Relaxed structures from a DFT study of AlH2(CH3) adsorbed on Al/Co-terminated CoAl(110)

They can include metastable forms and reference structures, such as a clean host or a free molecule. Learned potentials proposed many of the starting structures, and made any amorphous part.

A slab (Al33CCo32H5), relaxed in rev-vdW-DF2 with the first 32 atoms held:
71
Lattice="9.8332 0 0 -3.2777 9.2708 0 0 0 22.5" pbc="T T F"
Al 0 0 6
Co 2.458 0 6
Al 4.917 0 6
Co 7.375 0 6
Co -0.819 2.318 6
Al 1.639 2.318 6
Co 4.097 2.318 6
Al 6.555 2.318 6
Al -1.639 4.635 6
Co 0.819 4.635 6
Al 3.278 4.635 6
Co 5.736 4.635 6
Co -2.458 6.953 6
Al 0 6.953 6
Co 2.458 6.953 6
Al 4.917 6.953 6
Co 0.819 1.159 8.007
Al 3.278 1.159 8.007
Co 5.736 1.159 8.007
Al 8.194 1.159 8.007
Al 0 3.477 8.007
Co 2.458 3.477 8.007
Al 4.917 3.477 8.007
Co 7.375 3.477 8.007
Co -0.819 5.794 8.007
Al 1.639 5.794 8.007
Co 4.097 5.794 8.007
Al 6.555 5.794 8.007
Al -1.639 8.112 8.007
Co 0.819 8.112 8.007
Al 3.278 8.112 8.007
Co 5.736 8.112 8.007
Al 0.004 0.006 10.027
Co 2.451 0.002 9.996
Al 4.909 0.005 10.011
Co -0.816 2.312 9.996
Al 1.639 2.318 10.025
Co 4.093 2.324 9.996
Al 6.555 2.317 10.007
Al -1.632 4.63 10.011
Co 0.826 4.634 9.996
Al 3.273 4.629 10.027
Co 5.717 4.645 10.006
Co 2.475 6.938 10.007
Al 0 6.953 10.008
Al 4.917 6.953 10.034
Co 7.359 6.968 10.006
Co 4.117 9.26 10.007
Co 5.728 1.18 11.932
Co 7.382 3.456 11.931
Co -0.798 5.794 11.931
Co 0.796 8.113 11.932
Co 0.822 1.163 11.954
Co 2.455 3.473 11.954
Al 6.617 5.75 12.046
Al 3.214 8.156 12.047
Al 3.282 1.156 12.144
Al 8.171 1.167 12.119
Al -0.005 3.481 12.144
Al 4.939 3.469 12.118
Al 1.622 5.814 12.119
Co 4.086 5.78 12.077
Al -1.625 8.093 12.119
Co 5.744 8.125 12.078
H 3.795 5.327 13.508
H 6.061 8.542 13.516
Al 4.908 6.953 13.938
C 4.924 6.961 15.888
H 4.184 6.264 16.306
H 5.917 6.669 16.264
H 4.709 7.968 16.276

A slab (Al33CCo32H5), relaxed in rev-vdW-DF2 with the first 32 atoms held:
71
Lattice="9.8332 0 0 -3.2777 9.2708 0 0 0 22.5" pbc="T T F"
Al 0 0 6
Co 2.458 0 6
Al 4.917 0 6
Co 7.375 0 6
Co -0.819 2.318 6
Al 1.639 2.318 6
Co 4.097 2.318 6
Al 6.555 2.318 6
Al -1.639 4.635 6
Co 0.819 4.635 6
Al 3.278 4.635 6
Co 5.736 4.635 6
Co -2.458 6.953 6
Al 0 6.953 6
Co 2.458 6.953 6
Al 4.917 6.953 6
Co 0.819 1.159 8.007
Al 3.278 1.159 8.007
Co 5.736 1.159 8.007
Al 8.194 1.159 8.007
Al 0 3.477 8.007
Co 2.458 3.477 8.007
Al 4.917 3.477 8.007
Co 7.375 3.477 8.007
Co -0.819 5.794 8.007
Al 1.639 5.794 8.007
Co 4.097 5.794 8.007
Al 6.555 5.794 8.007
Al -1.639 8.112 8.007
Co 0.819 8.112 8.007
Al 3.278 8.112 8.007
Co 5.736 8.112 8.007
Co 2.464 0.007 10.019
Co 7.381 0.003 9.996
Al 1.636 2.314 10.035
Co 4.078 2.313 10.032
Al 6.555 2.324 10.002
Co 9.007 2.318 9.987
Co 0.834 4.625 10.004
Al 3.282 4.638 10.02
Co 5.729 4.641 9.998
Al 8.189 4.64 10.014
Co 2.465 6.946 9.992
Co -2.461 6.959 10
Al -0.004 6.95 10.001
Al 4.92 6.96 10.022
Al 1.646 9.266 10.015
Al 6.555 9.27 10.008
Co 5.772 1.174 11.916
Co 7.347 3.484 11.935
Co -0.828 5.817 11.93
Co 4.097 5.809 11.938
Co 0.822 8.068 11.913
Co 5.743 8.139 11.948
Co 0.8 1.175 11.956
Co 2.436 3.518 12.031
Al -0.05 3.494 12.086
Al 4.907 3.47 12.108
Al 1.616 5.793 12.13
Al 6.557 5.809 12.138
Al 3.278 8.124 12.121
Al 3.34 1.092 12.225
Al 8.21 1.182 12.17
Al -1.641 8.138 12.159
H 2.823 3.718 13.503
H 3.223 1.206 14.012
Al 1.745 2.155 13.977
C 1.118 2.488 15.802
H 0.27 3.19 15.799
H 0.782 1.555 16.278
H 1.918 2.92 16.422
